Relaxed structures: P-3m1 HfSe2(0001) on Fm-3m Cs2PbCl6(111)

4 cells of HfSe2(0001) on 1 of Cs2PbCl6(111), with [1-210] along [10-1]; the film is strained by −2.3% and −2.3% in the plane and +2.0% along its normal. The learned potential PET-MAD placed the film on the substrate, for up to three pairs of terminations. DFT then relaxed up to 6 Å on each side of the interface, with the rest of the substrate held and the rest of the film rigid, and the same atoms of each slab alone.

The interface (24 Cl, 8 Cs, 16 Hf, 4 Pb and 32 Se atoms), relaxed in r2SCAN+rVV10:
84
Lattice="7.3373 0 0 -3.6687 6.3543 0 0 0 60.48" pbc="T T F"
Cl 1.806 1.052 7.128
Cl 5.523 1.052 7.134
Cl 3.66 4.272 7.126
Cs 0 4.238 7.214
Pb -0.001 0.006 8.565
Cl -0.002 2.07 10.064
Cs 3.668 2.123 10.137
Cl -1.884 5.326 10.059
Cl 1.88 5.327 10.059
Cs 0 0 13.126
Cl 3.669 0.041 13.154
Cl 1.87 3.157 13.154
Cl 5.468 3.157 13.154
Pb 3.669 2.118 14.623
Cl 1.87 1.079 16.092
Cl 5.468 1.079 16.092
Cs 0 4.236 16.121
Cl 3.669 4.195 16.092
Cs 3.669 2.118 19.116
Cl 0 2.159 19.145
Cl -1.799 5.275 19.145
Cl 1.799 5.275 19.145
Pb 0 4.236 20.614
Cs 0 0 22.112
Cl -1.799 3.198 22.083
Cl 1.799 3.198 22.083
Cl 0 6.314 22.083
Cs 0.023 4.241 25.104
Cl 1.812 1.038 25.163
Cl 5.573 1.039 25.17
Cl 3.69 4.297 25.168
Pb 0.029 0.008 26.672
Cs 3.698 2.128 27.986
Cl 0.033 2.113 28.095
Cl -1.815 5.311 28.092
Cl 1.88 5.313 28.102
Se 1.886 1.084 31.229
Se 5.563 1.084 31.23
Se 0.056 4.263 31.221
Se 3.725 4.268 31.23
Hf 0.056 0.027 32.823
Hf 3.725 0.025 32.821
Hf -1.776 3.206 32.822
Hf 1.888 3.205 32.821
Se 0.056 2.144 34.416
Se 3.725 2.146 34.415
Se -1.779 5.324 34.416
Se 1.891 5.324 34.416
Se 1.883 1.091 37.484
Se 5.551 1.091 37.484
Se 0.048 4.268 37.484
Se 3.717 4.268 37.484
Hf 0.049 0.031 39.076
Hf 3.717 0.031 39.076
Hf -1.786 3.208 39.076
Hf 1.883 3.208 39.076
Se 0.048 2.149 40.67
Se 3.717 2.149 40.67
Se -1.786 5.326 40.67
Se 1.883 5.326 40.67
Se 1.883 1.091 43.798
Se 5.551 1.091 43.798
Se 0.048 4.268 43.798
Se 3.717 4.268 43.798
Hf 0.049 0.031 45.391
Hf 3.717 0.031 45.391
Hf -1.786 3.208 45.391
Hf 1.883 3.208 45.391
Se 0.048 2.149 46.985
Se 3.717 2.149 46.985
Se -1.786 5.326 46.985
Se 1.883 5.326 46.985
Se 1.882 1.093 50.156
Se 5.55 1.093 50.156
Se 0.047 4.27 50.156
Se 3.716 4.27 50.156
Hf 0.054 0.027 51.744
Hf 3.723 0.027 51.744
Hf -1.781 3.204 51.744
Hf 1.888 3.204 51.744
Se 0.049 2.152 53.334
Se 3.718 2.152 53.334
Se -1.786 5.329 53.334
Se 1.883 5.329 53.334

The strained slab of P-3m1 HfSe2(0001) alone (16 Hf and 32 Se atoms), relaxed in r2SCAN+rVV10:
48
Lattice="7.3373 0 0 -3.6687 6.3543 0 0 0 35.84" pbc="T T F"
Se 1.948 1.129 6.841
Se 5.616 1.13 6.841
Se 0.114 4.307 6.841
Se 3.782 4.307 6.841
Hf 0.113 0.07 8.435
Hf 3.782 0.07 8.435
Hf -1.721 3.247 8.435
Hf 1.948 3.247 8.435
Se 0.113 2.189 10.029
Se 3.783 2.189 10.03
Se -1.721 5.367 10.029
Se 1.948 5.366 10.03
Se 1.949 1.132 13.171
Se 5.618 1.132 13.171
Se 0.115 4.309 13.171
Se 3.783 4.309 13.171
Hf 0.115 0.072 14.764
Hf 3.784 0.072 14.764
Hf -1.719 3.249 14.764
Hf 1.949 3.249 14.764
Se 0.114 2.19 16.357
Se 3.783 2.19 16.357
Se -1.72 5.367 16.357
Se 1.949 5.367 16.357
Se 1.949 1.132 19.486
Se 5.618 1.132 19.486
Se 0.115 4.309 19.486
Se 3.783 4.309 19.486
Hf 0.115 0.072 21.078
Hf 3.784 0.072 21.078
Hf -1.719 3.249 21.078
Hf 1.949 3.249 21.078
Se 0.114 2.19 22.672
Se 3.783 2.19 22.672
Se -1.72 5.367 22.672
Se 1.949 5.367 22.672
Se 1.948 1.134 25.843
Se 5.616 1.134 25.843
Se 0.113 4.311 25.843
Se 3.782 4.311 25.843
Hf 0.12 0.068 27.431
Hf 3.789 0.068 27.431
Hf -1.714 3.245 27.431
Hf 1.954 3.245 27.431
Se 0.115 2.193 29.022
Se 3.784 2.193 29.022
Se -1.719 5.37 29.022
Se 1.949 5.37 29.022
